Relaxed surfaces of La4CuGaAs2F2 (P63/mmc)

Miller indices refer to the conventional cell with roughly a = 4.3 Å, c = 29.4 Å. A slab's termination, or an adsorbate's site, needn't be the most stable one. Unless it was free, the lattice is the bulk crystal's, which may come from another functional.

A (0001) slab with F4La2 beyond the crystal's formula (8 As, 4 Cu, 12 F, 4 Ga and 18 La atoms), relaxed in r2SCAN:
46
Lattice="4.3177 0 0 0 7.4784 0 0 0 48.5753" pbc="T T F"
La 2.159 1.201 7.903
F 0 2.042 8.586
F 2.159 6.726 8.911
F 2.159 1.851 10.147
F 0 4.892 10.455
La 0 2.593 11.315
La 2.159 6.078 11.285
As 0 0.004 12.864
As 2.159 3.732 13.057
La 2.159 1.212 14.865
La 0 5.004 14.934
Ga 0 2.484 16.897
Cu 2.159 3.731 16.919
Ga 2.159 6.234 16.94
Cu 0 7.476 16.931
La 2.159 1.251 18.933
La 0 4.979 18.945
As 0 0.001 20.878
As 2.159 3.736 20.883
La 0 2.49 22.526
La 2.159 6.233 22.522
F 2.159 1.246 23.574
F 0 4.986 23.572
F 0 2.493 25.004
F 2.159 6.232 25.002
La 0 4.989 26.049
La 2.159 1.245 26.054
As 0 -0.001 27.697
As 2.159 3.742 27.692
La 0 2.5 29.63
La 2.159 6.228 29.642
Cu 0 0.002 31.644
Ga 2.159 1.244 31.636
Cu 2.159 3.748 31.657
Ga 0 4.995 31.678
La 0 2.475 33.641
La 2.159 6.266 33.711
As 2.159 3.747 35.518
As 0 7.474 35.711
La 2.159 1.401 37.29
La 0 4.886 37.26
F 0 2.587 38.12
F 2.159 5.627 38.428
F 2.159 0.752 39.665
F 0 5.436 39.989
La 2.159 6.277 40.672

A (0001) slab with F2 beyond the crystal's formula (8 As, 4 Cu, 10 F, 4 Ga and 16 La atoms), relaxed in r2SCAN:
42
Lattice="4.3177 0 0 0 7.4784 0 0 0 46.4708" pbc="T T F"
F 2.159 3.565 8.995
F 2.159 0.869 9.236
F 0 5.158 9.372
La 0 2.616 9.98
La 2.159 6.105 10.08
As 0 0.033 11.848
As 2.159 3.72 12.03
La 2.159 1.216 13.697
La 0 5.009 13.748
Cu 0 0.001 15.831
Cu 2.159 3.738 15.816
Ga 0 2.486 15.873
Ga 2.159 6.239 15.895
La 2.159 1.252 17.88
La 0 4.982 17.878
As 0 0.001 19.835
As 2.159 3.74 19.837
La 0 2.493 21.472
La 2.159 6.235 21.468
F 2.159 1.246 22.525
F 0 4.985 22.523
F 0 2.493 23.948
F 2.159 6.232 23.946
La 2.159 1.244 25.003
La 0 4.985 24.999
As 2.159 3.738 26.634
As 0 7.477 26.636
La 0 2.497 28.593
La 2.159 6.227 28.59
Cu 0 -0.001 30.639
Ga 2.159 1.24 30.576
Ga 0 4.993 30.598
Cu 2.159 3.74 30.655
La 0 2.47 32.723
La 2.159 6.263 32.773
As 2.159 3.758 34.441
As 0 7.446 34.623
La 2.159 1.373 36.391
La 0 4.863 36.491
F 0 2.32 37.098
F 2.159 6.609 37.235
F 2.159 3.914 37.476

A (0001) slab with CuGaLa2 beyond the crystal's formula (4 As, 3 Cu, 4 F, 3 Ga and 10 La atoms), relaxed in r2SCAN:
24
Lattice="4.3177 0 0 -2.1588 3.7392 0 0 0 49.0365" pbc="T T F"
La 2.159 1.246 7.991
Ga 0 2.493 9.688
Cu 0 0 9.856
La 2.159 1.246 11.861
As 0 0 13.725
La 0 2.493 15.387
F 2.159 1.246 16.438
F 0 2.493 17.875
La 2.159 1.246 18.909
As 0 0 20.559
La 0 2.493 22.499
Cu 0 0 24.518
Ga 2.159 1.246 24.518
La 0 2.493 26.538
As 0 0 28.477
La 2.159 1.246 30.128
F 0 2.493 31.162
F 2.159 1.246 32.598
La 0 2.493 33.649
As 0 0 35.311
La 2.159 1.246 37.176
Cu 0 0 39.181
Ga 0 2.493 39.348
La 2.159 1.246 41.045

A (0001) slab (4 As, 2 Cu, 4 F, 2 Ga and 8 La atoms), relaxed in r2SCAN:
20
Lattice="4.3177 0 0 -2.1588 3.7392 0 0 0 43.6183" pbc="T T F"
F 0 2.493 7.884
La 2.159 1.246 8.84
As 0 0 10.484
La 0 2.493 12.426
Cu 0 0 14.442
Ga 2.159 1.246 14.443
La 0 2.493 16.461
As 0 0 18.401
La 2.159 1.246 20.045
F 0 2.493 21.094
F 2.159 1.246 22.524
La 0 2.493 23.573
As 0 0 25.217
La 2.159 1.246 27.157
Cu 0 0 29.176
Ga 0 2.493 29.175
La 2.159 1.246 31.192
As 0 0 33.134
La 0 2.493 34.778
F 2.159 1.246 35.734

A (0001) slab with As2CuGaLa4 beyond the crystal's formula (12 As, 6 Cu, 10 F, 6 Ga and 24 La atoms), relaxed in r2SCAN:
58
Lattice="4.3177 0 0 0 7.4784 0 0 0 58.3205" pbc="T T F"
F 2.159 6.3 7.908
La 0 5.123 8.799
La 2.159 1.111 8.868
As 2.159 3.737 10.382
As 0 7.476 10.565
La 0 2.535 12.339
La 2.159 6.192 12.419
Cu 0 0.003 14.392
Ga 2.159 1.248 14.402
Cu 2.159 3.735 14.424
Ga 0 4.98 14.466
La 0 2.482 16.433
La 2.159 6.235 16.454
As 0 -0.001 18.393
As 2.159 3.733 18.384
La 2.159 1.246 20.032
La 0 4.979 20.026
F 0 2.489 21.08
F 2.159 6.228 21.079
F 2.159 1.244 22.511
F 0 4.982 22.508
La 0 2.49 23.558
La 2.159 6.228 23.556
As 2.159 3.736 25.202
As 0 7.474 25.201
La 2.159 1.243 27.142
La 0 4.982 27.141
Ga 0 2.489 29.16
Cu 2.159 3.735 29.16
Ga 2.159 6.229 29.16
Cu 0 7.474 29.16
La 2.159 1.243 31.179
La 0 4.982 31.179
As 2.159 3.736 33.119
As 0 7.474 33.12
La 0 2.49 34.762
La 2.159 6.228 34.765
F 2.159 1.244 35.81
F 0 4.982 35.813
F 0 2.489 37.24
F 2.159 6.228 37.241
La 2.159 1.246 38.289
La 0 4.979 38.294
As 0 -0.001 39.928
As 2.159 3.733 39.937
La 0 2.482 41.887
La 2.159 6.235 41.866
Cu 0 0.003 43.929
Ga 2.159 1.248 43.918
Cu 2.159 3.735 43.896
Ga 0 4.98 43.855
La 2.159 6.192 45.902
La 0 2.535 45.982
As 0 7.476 47.756
As 2.159 3.737 47.939
La 2.159 1.111 49.453
La 0 5.123 49.522
F 2.159 6.3 50.412

A (0001) slab with As2CuGaLa4 beyond the crystal's formula (6 As, 3 Cu, 4 F, 3 Ga and 12 La atoms), relaxed in r2SCAN:
28
Lattice="4.3177 0 0 -2.1588 3.7392 0 0 0 56.216" pbc="T T F"
La 0 2.493 7.839
As 0 0 9.424
La 2.159 1.246 11.301
Cu 0 0 13.341
Ga 0 2.493 13.393
La 2.159 1.246 15.393
As 0 0 17.339
La 0 2.493 18.977
F 2.159 1.246 20.03
F 0 2.493 21.459
La 2.159 1.246 22.505
As 0 0 24.15
La 0 2.493 26.09
Cu 0 0 28.108
Ga 2.159 1.246 28.108
La 0 2.493 30.126
As 0 0 32.066
La 2.159 1.246 33.711
F 0 2.493 34.757
F 2.159 1.246 36.186
La 0 2.493 37.239
As 0 0 38.877
La 2.159 1.246 40.823
Ga 0 2.493 42.823
Cu 0 0 42.875
La 2.159 1.246 44.915
As 0 0 46.792
La 0 2.493 48.377
